Relaxed structures: Pnma GeS(001) on R-3m SrZrN2(10-14)

2 cells of GeS(001) on 3 of SrZrN2(10-14), with [010] along [20-2-1]; the film is strained by −1.8% and −3.9% in the plane and +2.5% along its normal. The learned potential PET-MAD placed the film on the substrate, for up to three pairs of terminations. DFT then relaxed up to 6 Å on each side of the interface, with the rest of the substrate held and the rest of the film rigid, and the same atoms of each slab alone.

The strained slab of Pnma GeS(001) alone (40 Ge and 40 S atoms), relaxed in r2SCAN+rVV10:
80
Lattice="0 7.0762 0 -10.1092 0 0 0 0 38.4" pbc="T T F"
Ge -4.244 1.815 7.74
Ge -4.245 5.353 7.74
S -3.281 0.046 9.038
S -6.325 1.814 9.011
S -3.281 3.584 9.038
S -6.325 5.352 9.011
Ge -0.823 0.043 9.594
Ge -0.823 3.581 9.594
Ge -5.909 0.045 10.606
Ge -5.909 3.583 10.606
S -1.172 1.812 11.171
S -1.171 5.349 11.171
S -8.253 0.042 11.269
S -8.252 3.58 11.269
Ge -3.565 1.811 11.874
Ge -3.564 5.35 11.875
Ge -8.575 1.81 12.876
Ge -8.575 5.348 12.877
S -3.2 0.042 13.466
S -3.2 3.58 13.466
S -6.238 1.807 13.594
S -6.238 5.345 13.593
Ge -0.862 0.037 14.159
Ge -0.862 3.576 14.159
Ge -5.916 0.034 15.2
Ge -5.916 3.572 15.2
S -1.188 1.812 15.76
S -1.188 5.35 15.76
S -8.262 0.051 15.862
S -8.262 3.589 15.862
Ge -3.532 1.816 16.418
Ge -3.532 5.354 16.418
Ge -8.583 1.819 17.459
Ge -8.583 5.357 17.459
S -3.208 0.046 18.016
S -3.208 3.584 18.016
S -6.239 1.808 18.12
S -6.239 5.346 18.12
Ge -0.862 0.037 18.68
Ge -0.862 3.576 18.68
Ge -5.916 0.034 19.721
Ge -5.916 3.572 19.721
S -1.188 1.812 20.281
S -1.188 5.35 20.281
S -8.262 0.051 20.383
S -8.262 3.589 20.383
Ge -3.532 1.816 20.939
Ge -3.532 5.354 20.939
Ge -8.583 1.819 21.98
Ge -8.583 5.357 21.98
S -3.208 0.046 22.538
S -3.208 3.584 22.538
S -6.239 1.808 22.641
S -6.239 5.346 22.641
Ge -0.862 0.037 23.202
Ge -0.862 3.576 23.202
Ge -5.916 0.034 24.242
Ge -5.916 3.572 24.242
S -1.188 1.812 24.803
S -1.188 5.35 24.803
S -8.252 0.045 24.962
S -8.252 3.583 24.962
Ge -3.514 1.812 25.527
Ge -3.514 5.35 25.527
Ge -8.608 1.812 26.556
Ge -8.608 5.35 26.556
S -3.184 0.044 27.118
S -3.184 3.582 27.118
S -6.254 1.81 27.284
S -6.254 5.348 27.284
Ge -0.831 0.049 27.78
Ge -0.831 3.587 27.78
Ge -5.895 0.041 28.864
Ge -5.895 3.579 28.864
S -8.331 0.049 29.427
S -1.256 1.819 29.361
S -8.331 3.587 29.427
S -1.256 5.357 29.361
Ge -9.331 1.819 30.703
Ge -9.331 5.357 30.703
